Relaxed surfaces of C9Zr6Al6Sb2Tl (P-3m1)

Miller indices refer to the conventional cell with roughly a = 3.3 Å, c = 36.3 Å. A slab's termination, or an adsorbate's site, needn't be the most stable one. Unless it was free, the lattice is the bulk crystal's, which may come from another functional.

A (0001) slab (6 Al, 9 C, 2 Sb, 1 Tl and 6 Zr atoms), relaxed in r2SCAN+rVV10 with the first 19 atoms held:
24
Lattice="3.3404 0 0 -1.6702 2.8929 0 0 0 47.9942" pbc="T T F"
Zr 0 1.929 13.313
C 0 0 14.576
Zr 1.67 0.964 15.894
C 0 1.929 17.435
Al 0 0 18.128
C 0 0 20.132
Al 0 1.929 20.144
Al 0 0 22.138
C 0 1.929 22.819
Zr 1.67 0.964 24.381
C 0 0 25.683
Zr 0 1.929 26.984
C 1.67 0.964 28.547
Al 0 0 29.227
C 0 0 31.234
Al 1.67 0.964 31.222
Al 0 0 33.237
C 1.67 0.964 33.931
Zr 0 1.929 35.472
Tl 0 0 7.731
Sb 0 0 10.885
C 0 0 36.792
Zr 1.67 0.964 38.054
Sb 0 0 40.525

A (10-10) slab (24 Al, 36 C, 8 Sb, 4 Tl and 24 Zr atoms), relaxed in r2SCAN+rVV10 with the first 48 atoms held:
96
Lattice="3.3404 0 0 0 36.3657 0 0 0 29.4644" pbc="T T F"
C 1.67 2.864 12.321
Al 1.67 5.539 12.321
C 1.67 8.248 12.321
Zr 1.67 12.37 12.321
Zr 1.67 26.576 12.321
Zr 1.67 35.064 12.321
C 0 0 13.286
Al 0 3.544 13.286
C 0 5.551 13.286
Al 0 7.555 13.286
C 0 11.107 13.286
Sb 0 14.811 13.286
Tl 0 18.183 13.286
Sb 0 21.554 13.286
C 0 25.259 13.286
Al 0 28.811 13.286
C 0 30.815 13.286
Al 0 32.821 13.286
Zr 1.67 1.302 14.25
Zr 1.67 9.789 14.25
Zr 1.67 23.996 14.25
C 1.67 28.118 14.25
Al 1.67 30.827 14.25
C 1.67 33.502 14.25
C 0 2.864 15.214
Al 0 5.539 15.214
C 0 8.248 15.214
Zr 0 12.37 15.214
Zr 0 26.576 15.214
Zr 0 35.064 15.214
C 1.67 0 16.179
Al 1.67 3.544 16.179
C 1.67 5.551 16.179
Al 1.67 7.555 16.179
C 1.67 11.107 16.179
Sb 1.67 14.811 16.179
Tl 1.67 18.183 16.179
Sb 1.67 21.554 16.179
C 1.67 25.259 16.179
Al 1.67 28.811 16.179
C 1.67 30.815 16.179
Al 1.67 32.821 16.179
Zr 0 1.302 17.143
Zr 0 9.789 17.143
Zr 0 23.996 17.143
C 0 28.118 17.143
Al 0 30.827 17.143
C 0 33.502 17.143
C 0 30.863 7.47
Al 0 28.933 7.653
Al 0 32.787 7.689
C 1.67 28.156 8.426
Al 1.67 30.834 8.41
C 1.67 33.584 8.453
Zr 0 26.67 9.532
Zr 0 12.166 9.569
Zr 0 35.073 9.561
Sb 1.67 14.581 9.965
C 1.67 25.348 10.347
C 1.67 0.006 10.4
C 1.67 10.968 10.358
Tl 1.67 17.922 10.369
Al 1.67 28.857 10.366
C 1.67 30.843 10.391
Al 1.67 32.821 10.374
Sb 1.67 21.543 10.636
Zr 0 24.055 11.26
C 0 28.154 11.308
C 0 33.567 11.311
Al 0 30.784 11.355
Zr 0 1.322 11.455
Zr 0 9.733 11.486
Zr 1.67 26.633 17.979
Zr 1.67 35.044 18.009
Al 1.67 5.582 18.11
C 1.67 2.799 18.153
C 1.67 8.212 18.157
Zr 1.67 12.311 18.204
Sb 0 14.823 18.828
Al 0 3.545 19.09
C 0 5.523 19.073
Al 0 7.508 19.099
C 0 11.017 19.118
Tl 0 18.444 19.095
C 0 25.397 19.106
C 0 36.36 19.065
Sb 0 21.785 19.499
Zr 1.67 1.293 19.904
Zr 1.67 9.695 19.932
Zr 1.67 24.199 19.895
C 0 2.781 21.011
C 0 8.21 21.039
Al 0 5.531 21.055
Al 1.67 3.579 21.775
Al 1.67 7.433 21.811
C 1.67 5.503 21.994
